Relaxed structures from a DFT study of an adlayer of C6H6 on N/Ti-terminated TiN(100)

They can include metastable forms and reference structures, such as a clean host or a free molecule. Learned potentials proposed many of the starting structures, and made any amorphous part.

A slab (36 C, 36 H, 60 N and 60 Ti atoms), relaxed in rev-vdW-DF2 with the first 60 atoms held:
192
Lattice="12.3329 0 0 -5.8037 10.882 0 0 0 27.5" pbc="T T F"
N 0.01 0 6
Ti 7.627 0.363 6
N 2.912 0.726 6
Ti 10.529 1.088 6
N 5.814 1.451 6
Ti 1.098 1.814 6
N 8.716 2.176 6
Ti 4 2.539 6
N -0.715 2.902 6
Ti 6.902 3.265 6
N 2.186 3.627 6
Ti 9.804 3.99 6
N 5.088 4.353 6
Ti 0.373 4.715 6
N 7.99 5.078 6
Ti 3.275 5.441 6
N -1.441 5.804 6
Ti 6.177 6.167 6
N 1.461 6.529 6
Ti -3.255 6.892 6
N 4.363 7.255 6
Ti -0.353 7.617 6
N 7.265 7.98 6
Ti 2.549 8.343 6
N -2.166 8.706 6
Ti 5.451 9.068 6
N 0.736 9.431 6
Ti -3.98 9.794 6
N 3.637 10.156 6
Ti -1.078 10.519 6
Ti 0.01 0 8.115
N 7.627 0.363 8.115
Ti 2.912 0.726 8.115
N 10.529 1.088 8.115
Ti 5.814 1.451 8.115
N 1.098 1.814 8.115
Ti 8.716 2.176 8.115
N 4 2.539 8.115
Ti -0.715 2.902 8.115
N 6.902 3.265 8.115
Ti 2.186 3.627 8.115
N 9.804 3.99 8.115
Ti 5.088 4.353 8.115
N 0.373 4.715 8.115
Ti 7.99 5.078 8.115
N 3.275 5.441 8.115
Ti -1.441 5.804 8.115
N 6.177 6.167 8.115
Ti 1.461 6.529 8.115
N -3.255 6.892 8.115
Ti 4.363 7.255 8.115
N -0.353 7.617 8.115
Ti 7.265 7.98 8.115
N 2.549 8.343 8.115
Ti -2.166 8.706 8.115
N 5.451 9.068 8.115
Ti 0.736 9.431 8.115
N -3.98 9.794 8.115
Ti 3.637 10.156 8.115
N -1.078 10.519 8.115
N 0.011 0.002 10.242
Ti 7.629 0.362 10.226
N 2.911 0.725 10.245
Ti 10.534 1.085 10.23
N 5.813 1.451 10.245
Ti 1.099 1.815 10.232
N 8.718 2.176 10.245
Ti 3.994 2.542 10.23
N -0.714 2.902 10.247
Ti 6.902 3.264 10.225
N 2.187 3.629 10.242
Ti 9.806 3.99 10.226
N 5.088 4.353 10.245
Ti 0.378 4.712 10.23
N 7.989 5.078 10.244
Ti 3.275 5.443 10.232
N -1.438 5.803 10.245
Ti 6.171 6.169 10.23
N 1.462 6.529 10.248
Ti -3.255 6.892 10.224
N 4.363 7.256 10.242
Ti -0.351 7.617 10.226
N 7.264 7.98 10.245
Ti 2.554 8.339 10.231
N -2.167 8.706 10.245
Ti 5.452 9.07 10.232
N 0.738 9.43 10.245
Ti -3.986 9.797 10.23
N 3.638 10.156 10.248
Ti -1.078 10.519 10.225
Ti 2.913 0.721 12.238
Ti 5.814 1.449 12.237
Ti 8.717 2.179 12.241
Ti -0.718 2.901 12.241
Ti 5.089 4.348 12.237
Ti 7.99 5.076 12.236
Ti -1.439 5.806 12.241
Ti 1.459 6.528 12.242
Ti 7.265 7.975 12.238
Ti -2.166 8.704 12.237
Ti 0.737 9.433 12.241
Ti 3.635 10.156 12.242
Ti 0.014 0.006 12.258
Ti 2.19 3.633 12.259
Ti 4.367 7.26 12.259
N 7.627 0.364 12.4
N 10.527 1.089 12.39
N 1.099 1.814 12.379
N 4.005 2.534 12.396
N 6.902 3.264 12.393
N 9.803 3.991 12.4
N 0.37 4.717 12.389
N 3.275 5.442 12.38
N 6.181 6.162 12.394
N -3.255 6.891 12.391
N -0.353 7.618 12.4
N 2.547 8.344 12.391
N 5.452 9.069 12.38
N -3.975 9.789 12.396
N -1.078 10.518 12.393
H 1.981 2.808 14.445
H 4.188 6.443 14.443
H 6.348 10.086 14.442
H -2.614 5.479 14.727
H 7.599 1.815 14.772
H -0.353 9.108 14.784
H 4.638 0.54 15.197
H 6.793 4.132 15.189
H -3.288 7.826 15.197
H 10.378 0.712 15.304
C 2.191 3.506 15.269
H 0.186 4.304 15.286
C 4.416 7.132 15.268
H 2.419 7.943 15.323
C 6.567 10.771 15.274
H 6.477 6.502 15.429
H 4.252 2.89 15.469
H -3.713 10.125 15.463
C -2.552 5.875 15.747
C 11.35 0.68 15.801
C 7.626 2.233 15.784
C 1.159 4.292 15.782
C 3.398 7.921 15.805
C -0.325 9.528 15.796
C 3.442 3.495 15.887
C 5.678 7.108 15.865
C -4.514 10.734 15.891
C 7.157 3.525 16.024
C -2.944 7.186 16.016
C -0.798 10.819 16.033
H 8.441 0.434 16.649
H -1.83 4.017 16.566
H 0.496 7.734 16.665
C 8.094 1.451 16.84
C -2.116 5.047 16.781
C 1.371 5.047 16.937
C 0.145 8.75 16.853
C 11.571 1.412 16.968
C 3.65 4.247 17.044
C 5.91 7.847 17.026
C 3.633 8.661 16.964
C 1.507 0.582 17.06
C 5.006 0.45 17.331
C 7.159 4.036 17.323
C -2.898 7.672 17.323
H 10.765 2.01 17.394
H 0.555 5.643 17.35
H 2.829 9.259 17.397
H 2.483 0.55 17.546
H 4.662 1.47 17.515
H 4.625 4.235 17.531
H 6.819 5.057 17.508
H 6.893 7.826 17.496
H -3.181 8.706 17.533
C 0.481 1.356 17.602
C 2.613 5.018 17.571
C 4.886 8.618 17.579
C 8.092 1.96 18.139
C -2.072 5.531 18.089
C 0.141 9.26 18.152
C 7.621 3.252 18.381
C -2.465 6.843 18.36
C -0.333 10.551 18.391
H 0.657 1.934 18.511
H 2.783 5.613 18.471
H 5.073 9.203 18.482
H -1.738 4.879 18.9
H 8.45 1.342 18.966
H 0.502 8.645 18.98
H 5.474 0.076 19.404
H 7.626 3.657 19.395
H -2.425 7.228 19.382

A slab (36 C, 36 H, 60 N and 60 Ti atoms), relaxed in rev-vdW-DF2 with the first 60 atoms held:
192
Lattice="12.3329 0 0 -5.8037 10.882 0 0 0 27.5" pbc="T T F"
N 0.01 0 6
Ti 7.627 0.363 6
N 2.912 0.726 6
Ti 10.529 1.088 6
N 5.814 1.451 6
Ti 1.098 1.814 6
N 8.716 2.176 6
Ti 4 2.539 6
N -0.715 2.902 6
Ti 6.902 3.265 6
N 2.186 3.627 6
Ti 9.804 3.99 6
N 5.088 4.353 6
Ti 0.373 4.715 6
N 7.99 5.078 6
Ti 3.275 5.441 6
N -1.441 5.804 6
Ti 6.177 6.167 6
N 1.461 6.529 6
Ti -3.255 6.892 6
N 4.363 7.255 6
Ti -0.353 7.617 6
N 7.265 7.98 6
Ti 2.549 8.343 6
N -2.166 8.706 6
Ti 5.451 9.068 6
N 0.736 9.431 6
Ti -3.98 9.794 6
N 3.637 10.156 6
Ti -1.078 10.519 6
Ti 0.01 0 8.115
N 7.627 0.363 8.115
Ti 2.912 0.726 8.115
N 10.529 1.088 8.115
Ti 5.814 1.451 8.115
N 1.098 1.814 8.115
Ti 8.716 2.176 8.115
N 4 2.539 8.115
Ti -0.715 2.902 8.115
N 6.902 3.265 8.115
Ti 2.186 3.627 8.115
N 9.804 3.99 8.115
Ti 5.088 4.353 8.115
N 0.373 4.715 8.115
Ti 7.99 5.078 8.115
N 3.275 5.441 8.115
Ti -1.441 5.804 8.115
N 6.177 6.167 8.115
Ti 1.461 6.529 8.115
N -3.255 6.892 8.115
Ti 4.363 7.255 8.115
N -0.353 7.617 8.115
Ti 7.265 7.98 8.115
N 2.549 8.343 8.115
Ti -2.166 8.706 8.115
N 5.451 9.068 8.115
Ti 0.736 9.431 8.115
N -3.98 9.794 8.115
Ti 3.637 10.156 8.115
N -1.078 10.519 8.115
N 0.009 0.002 10.244
Ti 7.628 0.363 10.232
N 2.913 0.724 10.242
Ti 10.524 1.091 10.23
N 5.814 1.451 10.247
Ti 1.097 1.817 10.227
N 8.716 2.176 10.243
Ti 3.999 2.54 10.224
N -0.716 2.903 10.248
Ti 6.907 3.261 10.229
N 2.185 3.628 10.242
Ti 9.803 3.988 10.23
N 5.089 4.351 10.245
Ti 0.371 4.716 10.231
N 7.991 5.077 10.246
Ti 3.273 5.44 10.227
N -1.44 5.804 10.245
Ti 6.176 6.165 10.226
N 1.46 6.529 10.246
Ti -3.253 6.889 10.226
N 4.361 7.255 10.247
Ti -0.35 7.621 10.229
N 7.264 7.979 10.245
Ti 2.544 8.345 10.231
N -2.166 8.705 10.246
Ti 5.45 9.068 10.226
N 0.737 9.433 10.244
Ti -3.98 9.792 10.224
N 3.637 10.156 10.246
Ti -1.073 10.515 10.228
Ti 0.01 0.001 12.238
Ti 2.913 0.72 12.232
Ti 5.81 1.449 12.239
Ti -0.716 2.902 12.244
Ti 2.189 3.63 12.243
Ti 5.087 4.35 12.239
Ti 7.989 5.074 12.24
Ti -1.441 5.808 12.249
Ti 1.462 6.526 12.239
Ti 4.363 7.253 12.241
Ti 7.266 7.979 12.238
Ti -2.17 8.704 12.24
Ti 3.635 10.154 12.24
Ti 8.719 2.183 12.257
Ti 0.734 9.437 12.261
N 7.627 0.363 12.384
N 10.531 1.086 12.388
N 1.097 1.811 12.391
N 4.001 2.536 12.385
N 6.897 3.265 12.397
N 9.804 3.994 12.39
N 0.374 4.715 12.401
N 3.276 5.441 12.398
N 6.177 6.166 12.396
N -3.257 6.892 12.386
N -0.355 7.615 12.382
N 2.551 8.34 12.397
N 5.45 9.067 12.394
N -3.982 9.793 12.395
N -1.083 10.52 12.391
H 8.158 1.605 14.509
H 2.391 2.497 14.494
H 0.483 8.564 14.484
H -1.541 5.268 14.735
H 5.36 5.696 14.842
H 6.274 9.302 14.791
H 10.466 0.89 15.118
H 8.632 6.456 15.119
H -3.963 10.62 15.092
H 2.963 6.243 15.249
H 2.792 8.936 15.346
C 0.655 9.232 15.339
C 8.664 2.053 15.375
H 4.67 2.327 15.464
C 2.557 2.759 15.543
C -1.667 5.921 15.609
H -1.45 9.671 15.576
C 9.933 1.607 15.747
C -2.891 6.547 15.848
C 6.584 9.629 15.79
H 0.481 3.228 15.891
H 6.977 3.304 15.879
C 5.009 5.918 15.856
C 1.941 9.395 15.857
C -0.443 9.814 15.977
C -4.577 10.368 15.962
C 3.831 2.637 16.094
C 3.671 6.242 16.083
C 7.971 2.961 16.176
C 1.477 3.149 16.333
H 0.342 5.579 16.323
C -0.619 6.057 16.521
H 6.962 5.66 16.732
H 4.89 8.708 16.762
C 10.505 2.053 16.94
C 5.914 5.895 16.917
C 5.799 9.297 16.896
C -3.077 7.292 17.015
C 2.13 10.122 17.033
H -0.847 1.681 17.243
H -4.032 7.787 17.201
C -0.251 10.541 17.151
C -4.19 10.776 17.239
H 2.518 0.488 17.37
C 8.546 3.409 17.368
C 3.243 6.554 17.375
H 3.134 10.258 17.439
C 4.025 2.898 17.452
H 2.201 6.829 17.549
H 4.698 0.103 17.663
C 1.669 3.409 17.689
C -0.808 6.795 17.69
C 1.033 10.692 17.681
C 9.809 2.952 17.75
H 5.023 2.811 17.887
C -2.038 7.407 17.939
H 8.008 4.114 18.005
C 2.943 3.28 18.248
C 5.482 6.191 18.211
C 6.19 9.698 18.174
H 0.825 3.715 18.312
C -4.97 10.437 18.346
C 4.147 6.525 18.439
H 0.01 6.907 18.406
H 6.986 0.385 18.597
H 10.253 3.304 18.684
H -2.182 7.997 18.847
H 6.195 6.182 19.039
H 5.577 9.43 19.038
H 3.098 3.492 19.308
H -4.666 10.758 19.345
H 3.806 6.767 19.448

A slab (36 C, 36 H, 60 N and 60 Ti atoms), relaxed in rev-vdW-DF2 with the first 60 atoms held:
192
Lattice="12.3329 0 0 -5.8037 10.882 0 0 0 27.5" pbc="T T F"
N 0.01 0 6
Ti 7.627 0.363 6
N 2.912 0.726 6
Ti 10.529 1.088 6
N 5.814 1.451 6
Ti 1.098 1.814 6
N 8.716 2.176 6
Ti 4 2.539 6
N -0.715 2.902 6
Ti 6.902 3.265 6
N 2.186 3.627 6
Ti 9.804 3.99 6
N 5.088 4.353 6
Ti 0.373 4.715 6
N 7.99 5.078 6
Ti 3.275 5.441 6
N -1.441 5.804 6
Ti 6.177 6.167 6
N 1.461 6.529 6
Ti -3.255 6.892 6
N 4.363 7.255 6
Ti -0.353 7.617 6
N 7.265 7.98 6
Ti 2.549 8.343 6
N -2.166 8.706 6
Ti 5.451 9.068 6
N 0.736 9.431 6
Ti -3.98 9.794 6
N 3.637 10.156 6
Ti -1.078 10.519 6
Ti 0.01 0 8.115
N 7.627 0.363 8.115
Ti 2.912 0.726 8.115
N 10.529 1.088 8.115
Ti 5.814 1.451 8.115
N 1.098 1.814 8.115
Ti 8.716 2.176 8.115
N 4 2.539 8.115
Ti -0.715 2.902 8.115
N 6.902 3.265 8.115
Ti 2.186 3.627 8.115
N 9.804 3.99 8.115
Ti 5.088 4.353 8.115
N 0.373 4.715 8.115
Ti 7.99 5.078 8.115
N 3.275 5.441 8.115
Ti -1.441 5.804 8.115
N 6.177 6.167 8.115
Ti 1.461 6.529 8.115
N -3.255 6.892 8.115
Ti 4.363 7.255 8.115
N -0.353 7.617 8.115
Ti 7.265 7.98 8.115
N 2.549 8.343 8.115
Ti -2.166 8.706 8.115
N 5.451 9.068 8.115
Ti 0.736 9.431 8.115
N -3.98 9.794 8.115
Ti 3.637 10.156 8.115
N -1.078 10.519 8.115
N 0.01 0.001 10.243
Ti 7.629 0.362 10.226
N 2.911 0.725 10.245
Ti 10.534 1.085 10.231
N 5.812 1.451 10.244
Ti 1.098 1.815 10.232
N 8.718 2.175 10.245
Ti 3.994 2.542 10.23
N -0.715 2.901 10.248
Ti 6.902 3.264 10.224
N 2.186 3.628 10.243
Ti 9.805 3.989 10.227
N 5.087 4.352 10.245
Ti 0.377 4.712 10.231
N 7.988 5.078 10.244
Ti 3.275 5.442 10.232
N -1.439 5.803 10.245
Ti 6.17 6.169 10.23
N 1.461 6.528 10.248
Ti -3.255 6.891 10.224
N 4.363 7.256 10.243
Ti -0.351 7.616 10.226
N 7.264 7.98 10.245
Ti 2.554 8.339 10.231
N -2.168 8.705 10.244
Ti 5.451 9.069 10.232
N 0.737 9.43 10.245
Ti -3.986 9.796 10.23
N 3.638 10.156 10.248
Ti -1.079 10.518 10.224
Ti 2.912 0.72 12.237
Ti 5.812 1.448 12.236
Ti 8.717 2.178 12.241
Ti -0.718 2.9 12.242
Ti 5.088 4.347 12.237
Ti 7.989 5.075 12.236
Ti -1.44 5.805 12.241
Ti 1.458 6.527 12.242
Ti 7.264 7.974 12.237
Ti -2.168 8.703 12.236
Ti 0.736 9.433 12.241
Ti 3.635 10.155 12.242
Ti 0.013 0.004 12.259
Ti 2.19 3.632 12.259
Ti 4.366 7.259 12.259
N 7.626 0.363 12.398
N 10.526 1.088 12.392
N 1.098 1.813 12.381
N 4.004 2.534 12.395
N 6.901 3.263 12.391
N 9.802 3.99 12.398
N 0.37 4.716 12.392
N 3.274 5.44 12.381
N 6.18 6.161 12.395
N -3.256 6.89 12.391
N -0.354 7.617 12.398
N 2.546 8.343 12.392
N 5.451 9.068 12.38
N -3.976 9.788 12.395
N -1.08 10.518 12.391
H 1.989 2.792 14.454
H 4.166 6.42 14.454
H 6.338 10.048 14.451
H 7.502 1.773 14.691
H -2.637 5.378 14.704
H -0.473 9.023 14.694
H 4.587 0.456 15.22
H 6.767 4.089 15.226
H -3.387 7.698 15.202
H 10.378 0.676 15.328
C 2.211 3.462 15.297
H 0.225 4.302 15.33
C 4.387 7.09 15.297
H 2.401 7.932 15.327
C 6.56 10.718 15.294
H 4.258 2.798 15.485
H 6.433 6.423 15.488
H -3.726 10.052 15.481
C 7.566 2.148 15.718
C -2.581 5.768 15.726
C -0.411 9.401 15.72
C 11.348 0.631 15.826
C 1.195 4.257 15.829
C 3.371 7.886 15.827
C 3.461 3.409 15.916
C 5.636 7.035 15.918
C -4.523 10.664 15.913
C 7.139 3.44 16.024
C -3.017 7.061 16.012
C -0.844 10.692 16.022
H 8.356 0.293 16.481
H -1.785 3.929 16.519
H 0.384 7.552 16.49
C 8.044 1.31 16.725
C -2.105 4.946 16.748
C 0.067 8.568 16.731
C 11.574 1.35 17.001
C 1.42 4.978 17.003
C 3.595 8.606 17.001
C 1.504 0.502 17.087
C 3.683 4.13 17.09
C 5.856 7.756 17.093
C 5.007 0.27 17.339
C 7.191 3.896 17.343
C -2.975 7.535 17.324
H 10.77 1.951 17.43
H 0.617 5.579 17.431
H 2.792 9.208 17.428
H -3.291 8.557 17.546
H 2.478 0.458 17.574
C 0.482 1.28 17.634
H 4.695 1.29 17.573
H 4.658 4.086 17.577
C 2.662 4.908 17.636
H 6.883 4.916 17.581
H 6.83 7.71 17.581
C 4.835 8.535 17.637
C 8.095 1.764 18.043
C 0.114 9.026 18.048
C -2.066 5.418 18.06
C -2.504 6.712 18.348
C 7.666 3.056 18.352
C -0.322 10.317 18.352
H 0.663 1.849 18.549
H 2.842 5.478 18.551
H 5.014 9.104 18.552
H 8.462 1.103 18.833
H 0.481 8.369 18.84
H -1.701 4.77 18.861
H 7.712 3.417 19.382
H -2.467 7.087 19.373
H -0.28 10.681 19.381

A slab (60 N and 60 Ti atoms), relaxed in rev-vdW-DF2 with the first 60 atoms held:
120
Lattice="12.3329 0 0 -5.8037 10.882 0 0 0 27.5" pbc="T T F"
N 0.01 0 6
Ti 7.627 0.363 6
N 2.912 0.726 6
Ti 10.529 1.088 6
N 5.814 1.451 6
Ti 1.098 1.814 6
N 8.716 2.176 6
Ti 4 2.539 6
N -0.715 2.902 6
Ti 6.902 3.265 6
N 2.186 3.627 6
Ti 9.804 3.99 6
N 5.088 4.353 6
Ti 0.373 4.715 6
N 7.99 5.078 6
Ti 3.275 5.441 6
N -1.441 5.804 6
Ti 6.177 6.167 6
N 1.461 6.529 6
Ti -3.255 6.892 6
N 4.363 7.255 6
Ti -0.353 7.617 6
N 7.265 7.98 6
Ti 2.549 8.343 6
N -2.166 8.706 6
Ti 5.451 9.068 6
N 0.736 9.431 6
Ti -3.98 9.794 6
N 3.637 10.156 6
Ti -1.078 10.519 6
Ti 0.01 0 8.115
N 7.627 0.363 8.115
Ti 2.912 0.726 8.115
N 10.529 1.088 8.115
Ti 5.814 1.451 8.115
N 1.098 1.814 8.115
Ti 8.716 2.176 8.115
N 4 2.539 8.115
Ti -0.715 2.902 8.115
N 6.902 3.265 8.115
Ti 2.186 3.627 8.115
N 9.804 3.99 8.115
Ti 5.088 4.353 8.115
N 0.373 4.715 8.115
Ti 7.99 5.078 8.115
N 3.275 5.441 8.115
Ti -1.441 5.804 8.115
N 6.177 6.167 8.115
Ti 1.461 6.529 8.115
N -3.255 6.892 8.115
Ti 4.363 7.255 8.115
N -0.353 7.617 8.115
Ti 7.265 7.98 8.115
N 2.549 8.343 8.115
Ti -2.166 8.706 8.115
N 5.451 9.068 8.115
Ti 0.736 9.431 8.115
N -3.98 9.794 8.115
Ti 3.637 10.156 8.115
N -1.078 10.519 8.115
N 0.01 0 10.247
Ti 7.627 0.363 10.224
N 2.912 0.725 10.247
Ti 10.529 1.088 10.224
N 5.814 1.451 10.247
Ti 1.098 1.814 10.224
N 8.716 2.176 10.247
Ti 4 2.539 10.224
N -0.715 2.902 10.247
Ti 6.902 3.264 10.224
N 2.186 3.627 10.247
Ti 9.804 3.99 10.224
N 5.088 4.353 10.247
Ti 0.373 4.715 10.224
N 7.99 5.078 10.247
Ti 3.274 5.441 10.224
N -1.441 5.804 10.247
Ti 6.177 6.167 10.224
N 1.461 6.529 10.247
Ti -3.255 6.892 10.224
N 4.363 7.255 10.247
Ti -0.353 7.617 10.224
N 7.265 7.98 10.247
Ti 2.549 8.343 10.224
N -2.166 8.706 10.247
Ti 5.451 9.068 10.224
N 0.735 9.431 10.247
Ti -3.98 9.794 10.224
N 3.637 10.156 10.247
Ti -1.078 10.519 10.224
Ti 0.01 0 12.241
Ti 2.912 0.725 12.241
Ti 5.814 1.451 12.241
Ti 8.716 2.176 12.241
Ti -0.715 2.902 12.242
Ti 2.187 3.627 12.242
Ti 5.088 4.353 12.241
Ti 7.99 5.078 12.241
Ti -1.441 5.804 12.242
Ti 1.461 6.529 12.242
Ti 4.363 7.255 12.241
Ti 7.265 7.98 12.241
Ti -2.166 8.706 12.241
Ti 0.735 9.431 12.241
Ti 3.637 10.156 12.241
N 7.628 0.363 12.393
N 10.529 1.088 12.393
N 1.098 1.813 12.394
N 4 2.539 12.393
N 6.902 3.265 12.393
N 9.804 3.99 12.394
N 0.373 4.715 12.395
N 3.275 5.441 12.394
N 6.176 6.166 12.393
N -3.255 6.892 12.393
N -0.353 7.618 12.394
N 2.549 8.343 12.393
N 5.451 9.068 12.393
N -3.98 9.794 12.393
N -1.078 10.519 12.393
